Relaxed structures from a DFT study of SiF2N(CH3)2 adsorbed on Si-terminated NiSi2(111)

They can include metastable forms and reference structures, such as a clean host or a free molecule. Learned potentials proposed many of the starting structures, and made any amorphous part.

A slab (C2F2H6NNi36Si73), relaxed in rev-vdW-DF2 with the first 54 atoms held:
120
Lattice="11.5344 0 0 -5.7672 9.9891 0 0 0 27.5" pbc="T T F"
Si 0 2.22 6
Si 3.845 2.22 6
Si 7.69 2.22 6
Si -1.922 5.55 6
Si 1.922 5.55 6
Si 5.767 5.55 6
Si -3.845 8.879 6
Si 0 8.879 6
Si 3.845 8.879 6
Ni 1.922 1.11 6.785
Ni 5.767 1.11 6.785
Ni 9.612 1.11 6.785
Ni 0 4.44 6.785
Ni 3.845 4.44 6.785
Ni 7.69 4.44 6.785
Ni -1.922 7.769 6.785
Ni 1.922 7.769 6.785
Ni 5.767 7.769 6.785
Si 0 0 7.57
Si 3.845 0 7.57
Si 7.69 0 7.57
Si -1.922 3.33 7.57
Si 1.922 3.33 7.57
Si 5.767 3.33 7.57
Si -3.845 6.659 7.57
Si 0 6.659 7.57
Si 3.845 6.659 7.57
Si 1.922 1.11 9.139
Si 5.767 1.11 9.139
Si 9.612 1.11 9.139
Si 0 4.44 9.139
Si 3.845 4.44 9.139
Si 7.69 4.44 9.139
Si -1.922 7.769 9.139
Si 1.922 7.769 9.139
Si 5.767 7.769 9.139
Ni 0 0 9.924
Ni 3.845 0 9.924
Ni 7.69 0 9.924
Ni -1.922 3.33 9.924
Ni 1.922 3.33 9.924
Ni 5.767 3.33 9.924
Ni -3.845 6.659 9.924
Ni 0 6.659 9.924
Ni 3.845 6.659 9.924
Si 0 2.22 10.709
Si 3.845 2.22 10.709
Si 7.69 2.22 10.709
Si -1.922 5.55 10.709
Si 1.922 5.55 10.709
Si 5.767 5.55 10.709
Si -3.845 8.879 10.709
Si 0 8.879 10.709
Si 3.845 8.879 10.709
Si -1.894 3.313 12.275
Si 1.95 3.314 12.272
Si 5.787 3.298 12.27
Si -3.811 6.637 12.276
Si 0.03 6.643 12.275
Si 3.878 6.637 12.276
Si -5.729 9.975 12.276
Si -1.89 9.979 12.275
Si 1.958 9.969 12.273
Ni 5.799 5.503 13.044
Ni 0.033 2.204 13.057
Ni 3.86 2.205 13.094
Ni 7.715 2.194 13.057
Ni -1.889 5.528 13.064
Ni 1.957 5.531 13.057
Ni -3.8 8.866 13.054
Ni 0.039 8.868 13.059
Ni 3.884 8.861 13.068
Si 9.645 1.096 13.832
Si 7.726 4.41 13.847
Si 1.957 7.746 13.846
Si 5.815 7.731 13.783
Si -1.878 7.751 13.846
Si 1.942 1.085 13.885
Si 5.792 1.094 13.857
Si 0.039 4.422 13.856
Si 3.873 4.427 13.886
Si 0.042 2.227 15.447
Si 7.728 2.178 15.436
Si -1.874 5.523 15.445
Si 1.956 5.521 15.45
Si 5.834 5.483 15.429
Si -3.777 8.846 15.443
Si 0.068 8.86 15.44
Si 3.92 8.854 15.45
Si 3.852 2.209 15.478
Ni 5.862 7.687 16.041
Ni 9.656 1.088 16.126
Ni 1.927 1.072 16.209
Ni 5.785 1.092 16.164
Ni 0.045 4.43 16.169
Ni 3.88 4.445 16.212
Ni 7.749 4.387 16.157
Ni -1.846 7.748 16.155
Ni 2 7.75 16.15
Si -1.872 3.29 16.895
Si 1.956 3.309 16.936
Si 5.809 3.309 16.883
Si -3.783 6.625 16.875
Si 0.066 6.647 16.886
Si 3.941 6.696 16.92
Si 5.759 9.899 16.909
Si -1.898 9.96 16.888
Si 1.964 9.978 16.894
N 4.241 7.151 18.843
H 5.983 5.903 18.91
Si 5.234 8.78 18.901
H 2.339 8.064 19.198
H 4.447 5.106 19.377
H 2.394 6.295 19.447
C 5.036 6.031 19.451
C 2.943 7.239 19.589
F 6.543 8.353 19.735
F 4.35 9.603 19.97
H 5.251 6.257 20.504
H 3.141 7.396 20.659

A slab (C2F2H6NNi36Si73), relaxed in rev-vdW-DF2 with the first 54 atoms held:
120
Lattice="11.5344 0 0 -5.7672 9.9891 0 0 0 27.5" pbc="T T F"
Si 0 2.22 6
Si 3.845 2.22 6
Si 7.69 2.22 6
Si -1.922 5.55 6
Si 1.922 5.55 6
Si 5.767 5.55 6
Si -3.845 8.879 6
Si 0 8.879 6
Si 3.845 8.879 6
Ni 1.922 1.11 6.785
Ni 5.767 1.11 6.785
Ni 9.612 1.11 6.785
Ni 0 4.44 6.785
Ni 3.845 4.44 6.785
Ni 7.69 4.44 6.785
Ni -1.922 7.769 6.785
Ni 1.922 7.769 6.785
Ni 5.767 7.769 6.785
Si 0 0 7.57
Si 3.845 0 7.57
Si 7.69 0 7.57
Si -1.922 3.33 7.57
Si 1.922 3.33 7.57
Si 5.767 3.33 7.57
Si -3.845 6.659 7.57
Si 0 6.659 7.57
Si 3.845 6.659 7.57
Si 1.922 1.11 9.139
Si 5.767 1.11 9.139
Si 9.612 1.11 9.139
Si 0 4.44 9.139
Si 3.845 4.44 9.139
Si 7.69 4.44 9.139
Si -1.922 7.769 9.139
Si 1.922 7.769 9.139
Si 5.767 7.769 9.139
Ni 0 0 9.924
Ni 3.845 0 9.924
Ni 7.69 0 9.924
Ni -1.922 3.33 9.924
Ni 1.922 3.33 9.924
Ni 5.767 3.33 9.924
Ni -3.845 6.659 9.924
Ni 0 6.659 9.924
Ni 3.845 6.659 9.924
Si 0 2.22 10.709
Si 3.845 2.22 10.709
Si 7.69 2.22 10.709
Si -1.922 5.55 10.709
Si 1.922 5.55 10.709
Si 5.767 5.55 10.709
Si -3.845 8.879 10.709
Si 0 8.879 10.709
Si 3.845 8.879 10.709
Si -1.89 3.301 12.273
Si 1.948 3.312 12.275
Si 5.803 3.314 12.276
Si -3.794 6.635 12.27
Si 0.025 6.635 12.275
Si 3.88 6.641 12.277
Si -5.734 9.964 12.275
Si -1.89 9.973 12.273
Si 1.954 9.965 12.275
Ni 5.827 5.54 13.044
Ni 0.034 2.192 13.059
Ni 3.876 2.202 13.068
Ni 7.721 2.196 13.057
Ni -1.882 5.505 13.093
Ni 1.946 5.533 13.054
Ni -3.799 8.852 13.058
Ni 0.024 8.857 13.059
Ni 3.881 8.857 13.062
Si 1.957 1.079 13.835
Si 5.806 1.086 13.844
Si 3.892 4.435 13.784
Si 1.954 7.751 13.847
Si 5.812 7.751 13.848
Si 9.645 1.085 13.854
Si 0.05 4.401 13.885
Si 7.723 4.403 13.887
Si -1.883 7.732 13.858
Si 0.029 2.158 15.447
Si 3.884 2.202 15.449
Si 7.754 2.168 15.448
Si 1.972 5.53 15.446
Si 5.847 5.545 15.432
Si -3.772 8.839 15.437
Si 3.9 8.836 15.445
Si 0.039 8.851 15.439
Si -1.862 5.468 15.479
Ni 3.924 4.467 16.041
Ni 1.978 1.065 16.129
Ni 5.803 1.091 16.146
Ni 9.655 1.057 16.166
Ni 0.084 4.366 16.208
Ni 7.723 4.37 16.216
Ni -1.859 7.698 16.165
Ni 1.959 7.75 16.156
Ni 5.841 7.751 16.157
Si -1.865 3.275 16.935
Si 2.056 3.275 16.905
Si 5.745 3.299 16.919
Si -3.794 6.612 16.887
Si 0.068 6.599 16.892
Si 3.899 6.636 16.884
Si -1.876 9.937 16.891
Si -5.703 9.961 16.896
Si 1.956 9.959 16.883
N 5.19 3.334 18.844
Si 3.284 3.398 18.897
H 5.416 5.463 18.92
H 5.337 1.226 19.185
H 6.867 4.518 19.382
H 6.844 2.148 19.451
C 5.772 4.574 19.458
C 5.751 2.158 19.586
F 3.011 4.751 19.724
F 2.998 2.227 19.967
H 5.47 4.646 20.511
H 5.511 2.244 20.655

A slab (C2F2H6NNi36Si73), relaxed in rev-vdW-DF2 with the first 54 atoms held:
120
Lattice="11.5344 0 0 -5.7672 9.9891 0 0 0 27.5" pbc="T T F"
Si 0 2.22 6
Si 3.845 2.22 6
Si 7.69 2.22 6
Si -1.922 5.55 6
Si 1.922 5.55 6
Si 5.767 5.55 6
Si -3.845 8.879 6
Si 0 8.879 6
Si 3.845 8.879 6
Ni 1.922 1.11 6.785
Ni 5.767 1.11 6.785
Ni 9.612 1.11 6.785
Ni 0 4.44 6.785
Ni 3.845 4.44 6.785
Ni 7.69 4.44 6.785
Ni -1.922 7.769 6.785
Ni 1.922 7.769 6.785
Ni 5.767 7.769 6.785
Si 0 0 7.57
Si 3.845 0 7.57
Si 7.69 0 7.57
Si -1.922 3.33 7.57
Si 1.922 3.33 7.57
Si 5.767 3.33 7.57
Si -3.845 6.659 7.57
Si 0 6.659 7.57
Si 3.845 6.659 7.57
Si 1.922 1.11 9.139
Si 5.767 1.11 9.139
Si 9.612 1.11 9.139
Si 0 4.44 9.139
Si 3.845 4.44 9.139
Si 7.69 4.44 9.139
Si -1.922 7.769 9.139
Si 1.922 7.769 9.139
Si 5.767 7.769 9.139
Ni 0 0 9.924
Ni 3.845 0 9.924
Ni 7.69 0 9.924
Ni -1.922 3.33 9.924
Ni 1.922 3.33 9.924
Ni 5.767 3.33 9.924
Ni -3.845 6.659 9.924
Ni 0 6.659 9.924
Ni 3.845 6.659 9.924
Si 0 2.22 10.709
Si 3.845 2.22 10.709
Si 7.69 2.22 10.709
Si -1.922 5.55 10.709
Si 1.922 5.55 10.709
Si 5.767 5.55 10.709
Si -3.845 8.879 10.709
Si 0 8.879 10.709
Si 3.845 8.879 10.709
Si -1.889 3.31 12.262
Si 1.958 3.31 12.274
Si 5.799 3.309 12.274
Si -3.812 6.642 12.274
Si 0.033 6.642 12.274
Si 3.878 6.64 12.276
Si -5.733 9.968 12.274
Si -1.889 9.969 12.277
Si 1.954 9.969 12.274
Ni 0.03 2.202 13.056
Ni 3.881 2.197 13.07
Ni 7.732 2.203 13.056
Ni -1.887 5.521 13.055
Ni 1.953 5.527 13.06
Ni 5.807 5.527 13.06
Ni -3.808 8.859 13.07
Ni 0.035 8.859 13.07
Ni 3.88 8.863 13.062
Si 1.954 1.091 13.835
Si 5.813 1.091 13.835
Si -1.884 7.739 13.834
Si 9.65 1.089 13.855
Si 0.036 4.417 13.853
Si 3.883 4.423 13.852
Si 7.729 4.417 13.854
Si 1.964 7.745 13.852
Si 5.801 7.745 13.854
Si 0.052 2.189 15.433
Si 7.749 2.189 15.433
Si -1.868 5.515 15.432
Si 1.974 5.518 15.443
Si 5.827 5.518 15.444
Si 3.901 8.852 15.446
Si 3.902 2.193 15.465
Si -3.794 8.845 15.466
Si 0.06 8.845 15.464
Ni 1.964 1.088 16.124
Ni 5.839 1.087 16.123
Ni -1.867 7.721 16.119
Ni 9.669 1.08 16.165
Ni 0.053 4.407 16.162
Ni 3.9 4.418 16.161
Ni 7.748 4.407 16.162
Ni 1.985 7.734 16.16
Ni 5.816 7.734 16.163
Si -1.868 3.299 16.87
Si 1.975 3.291 16.883
Si 5.822 3.29 16.883
Si -3.78 6.633 16.896
Si 0.045 6.632 16.893
Si 3.899 6.629 16.88
Si -5.704 9.964 16.897
Si -1.866 9.96 16.879
Si 1.969 9.963 16.895
Si -1.842 9.961 19.219
F -0.581 9.068 19.668
F -3.188 9.225 19.705
H 5.414 3.067 19.92
H 2.895 3.247 19.912
N 4.033 1.46 20.035
H 6.146 1.447 20.079
H 1.941 1.748 20.089
C 5.303 2.075 20.396
C 2.866 2.253 20.395
H 5.369 2.213 21.491
H 2.826 2.407 21.489

A slab (C2F2H6NNi36Si73), relaxed in rev-vdW-DF2 with the first 54 atoms held:
120
Lattice="11.5344 0 0 -5.7672 9.9891 0 0 0 27.5" pbc="T T F"
Si 0 2.22 6
Si 3.845 2.22 6
Si 7.69 2.22 6
Si -1.922 5.55 6
Si 1.922 5.55 6
Si 5.767 5.55 6
Si -3.845 8.879 6
Si 0 8.879 6
Si 3.845 8.879 6
Ni 1.922 1.11 6.785
Ni 5.767 1.11 6.785
Ni 9.612 1.11 6.785
Ni 0 4.44 6.785
Ni 3.845 4.44 6.785
Ni 7.69 4.44 6.785
Ni -1.922 7.769 6.785
Ni 1.922 7.769 6.785
Ni 5.767 7.769 6.785
Si 0 0 7.57
Si 3.845 0 7.57
Si 7.69 0 7.57
Si -1.922 3.33 7.57
Si 1.922 3.33 7.57
Si 5.767 3.33 7.57
Si -3.845 6.659 7.57
Si 0 6.659 7.57
Si 3.845 6.659 7.57
Si 1.922 1.11 9.139
Si 5.767 1.11 9.139
Si 9.612 1.11 9.139
Si 0 4.44 9.139
Si 3.845 4.44 9.139
Si 7.69 4.44 9.139
Si -1.922 7.769 9.139
Si 1.922 7.769 9.139
Si 5.767 7.769 9.139
Ni 0 0 9.924
Ni 3.845 0 9.924
Ni 7.69 0 9.924
Ni -1.922 3.33 9.924
Ni 1.922 3.33 9.924
Ni 5.767 3.33 9.924
Ni -3.845 6.659 9.924
Ni 0 6.659 9.924
Ni 3.845 6.659 9.924
Si 0 2.22 10.709
Si 3.845 2.22 10.709
Si 7.69 2.22 10.709
Si -1.922 5.55 10.709
Si 1.922 5.55 10.709
Si 5.767 5.55 10.709
Si -3.845 8.879 10.709
Si 0 8.879 10.709
Si 3.845 8.879 10.709
Si -1.889 3.311 12.262
Si 1.958 3.31 12.274
Si 5.799 3.31 12.274
Si -3.811 6.642 12.274
Si 0.033 6.642 12.274
Si 3.879 6.64 12.276
Si -5.732 9.969 12.274
Si -1.889 9.97 12.277
Si 1.954 9.97 12.274
Ni 0.03 2.203 13.054
Ni 3.881 2.198 13.07
Ni 7.732 2.204 13.056
Ni -1.887 5.521 13.056
Ni 1.954 5.526 13.061
Ni 5.807 5.527 13.061
Ni -3.807 8.859 13.07
Ni 0.035 8.859 13.07
Ni 3.881 8.864 13.061
Si 1.954 1.092 13.833
Si 5.812 1.092 13.835
Si -1.884 7.74 13.836
Si 9.651 1.09 13.853
Si 0.037 4.417 13.853
Si 3.884 4.422 13.854
Si 7.728 4.418 13.855
Si 1.966 7.745 13.851
Si 5.802 7.745 13.854
Si 0.053 2.19 15.432
Si 7.748 2.191 15.433
Si -1.868 5.514 15.433
Si 1.977 5.513 15.444
Si 5.827 5.515 15.446
Si 3.904 8.851 15.443
Si 3.903 2.193 15.466
Si -3.792 8.843 15.466
Si 0.061 8.844 15.462
Ni 1.964 1.086 16.117
Ni 5.839 1.085 16.124
Ni -1.864 7.72 16.124
Ni 9.669 1.081 16.162
Ni 0.054 4.406 16.162
Ni 3.902 4.415 16.163
Ni 7.748 4.406 16.165
Ni 1.988 7.732 16.159
Ni 5.818 7.733 16.163
Si -1.866 3.298 16.87
Si 1.976 3.288 16.896
Si 5.823 3.287 16.897
Si -3.78 6.633 16.897
Si 0.049 6.631 16.881
Si 3.901 6.627 16.88
Si -5.704 9.965 16.895
Si -1.863 9.956 16.878
Si 1.972 9.962 16.882
Si -1.879 9.959 19.218
F 3.863 1.51 19.686
F -3.253 9.26 19.678
H 0.2 7.227 19.927
H 1.505 9.385 19.931
N -0.605 9.188 20.039
H 6.372 0.93 20.091
H -1.578 7.312 20.079
C -0.636 7.777 20.4
C 0.63 9.868 20.405
H -0.548 7.655 21.495
H 0.777 9.84 21.5
